Relaxed surfaces of Hf3Rh4 (R-3)

Miller indices refer to the conventional cell with roughly a = 12.1 Å, c = 5.6 Å. A slab's termination, or an adsorbate's site, needn't be the most stable one. Unless it was free, the lattice is the bulk crystal's, which may come from another functional.

A (07-72) slab (48 Hf and 64 Rh atoms), relaxed in r2SCAN:
112
Lattice="12.0643 0 0 0 14.6835 0 0 0 24.7052" pbc="T T F"
Rh 1.274 7.839 7.033
Hf 3.515 8.734 7.734
Hf 4.942 4.611 7.759
Hf 1.572 12.682 7.828
Rh 2.543 3.611 7.867
Rh 4.101 13.715 7.947
Rh 8.924 1.399 8.048
Rh 11.982 2.269 8.025
Rh 7.592 5.238 8
Rh 5.927 9.714 8.001
Hf 6.685 14.515 8.009
Hf 10.983 6.955 8.107
Hf 8.308 11.143 8.238
Rh 11.162 11.854 8.203
Hf 4.107 1.631 8.841
Rh 6.48 2.617 8.805
Hf 9.623 3.704 8.827
Hf 7.613 7.851 8.778
Hf 11.145 0.006 8.937
Hf 2.168 6.169 8.915
Hf 0.688 9.631 8.938
Rh 4.972 6.898 9.041
Rh 1.707 0.318 9.118
Rh 11.965 4.81 9.083
Rh 10.046 9.181 9.1
Rh 3.272 10.987 9.082
Rh 6.059 12.183 9.157
Rh 8.759 13.484 9.208
Hf 1.493 2.923 10.124
Rh 9.339 6.223 10.124
Rh 4.153 4.144 10.205
Rh 1.008 12.412 10.301
Rh 5.942 0.054 10.442
Hf 6.816 4.834 10.372
Rh 12.002 7.305 10.422
Hf 5.169 9.544 10.38
Hf 3.64 13.417 10.363
Rh 2.672 8.383 10.493
Hf 8.337 1.334 10.587
Rh 7.756 10.187 10.56
Rh 11.016 2.206 10.658
Hf 10.512 11.669 10.695
Rh 6.916 7.482 11.323
Hf 7.582 12.743 11.441
Rh 3.355 1.328 11.55
Hf 11.221 4.942 11.597
Rh 1.857 5.53 11.604
Hf 9.686 8.477 11.586
Rh 10.259 14.218 11.596
Hf 0.82 0.022 11.663
Rh 6.071 2.442 11.742
Rh 8.806 3.735 11.724
Hf 4.392 6.676 11.717
Rh 0.065 9.711 11.65
Hf 2.449 10.856 11.877
Rh 5.086 11.749 11.948
Rh 0.946 2.855 12.757
Hf 3.583 3.749 12.828
Hf 1.64 7.928 12.988
Rh 9.29 10.869 12.981
Rh 12.025 12.162 12.963
Hf 5.213 14.582 13.042
Rh 7.838 0.386 13.109
Rh 5.968 4.893 13.055
Hf 8.41 6.127 13.119
Rh 4.175 9.074 13.101
Hf 6.875 9.663 13.109
Rh 2.677 13.276 13.155
Hf 10.514 1.861 13.265
Rh 11.181 7.122 13.383
Hf 7.584 2.935 14.01
Rh 7.081 12.398 14.048
Rh 10.34 4.417 14.145
Hf 9.759 13.27 14.118
Rh 3.36 6.222 14.212
Hf 2.392 1.187 14.342
Hf 0.863 5.06 14.325
Rh 6.094 7.299 14.283
Hf 11.281 9.77 14.333
Rh 0.09 14.55 14.263
Rh 5.024 2.192 14.404
Rh 1.879 10.461 14.5
Rh 8.758 8.381 14.581
Hf 4.539 11.681 14.582
Rh 9.337 1.12 15.497
Rh 12.037 2.421 15.548
Rh 2.761 3.617 15.623
Rh 8.05 5.423 15.605
Rh 6.132 9.794 15.622
Rh 4.325 14.286 15.587
Rh 1.06 7.706 15.664
Hf 5.344 4.974 15.767
Hf 3.864 8.435 15.79
Hf 6.951 14.598 15.768
Hf 10.483 6.753 15.927
Hf 8.473 10.9 15.878
Rh 11.617 11.987 15.9
Hf 1.925 12.973 15.864
Rh 6.934 2.75 16.502
Hf 9.789 3.461 16.467
Hf 7.114 7.649 16.599
Hf 11.412 0.089 16.696
Rh 0.105 4.89 16.704
Rh 10.505 9.367 16.705
Rh 6.114 12.335 16.681
Rh 9.172 13.205 16.657
Rh 1.931 0.889 16.758
Rh 3.489 10.994 16.839
Hf 4.46 1.922 16.878
Hf 1.09 9.994 16.946
Hf 2.517 5.87 16.972
Rh 4.758 6.765 17.672
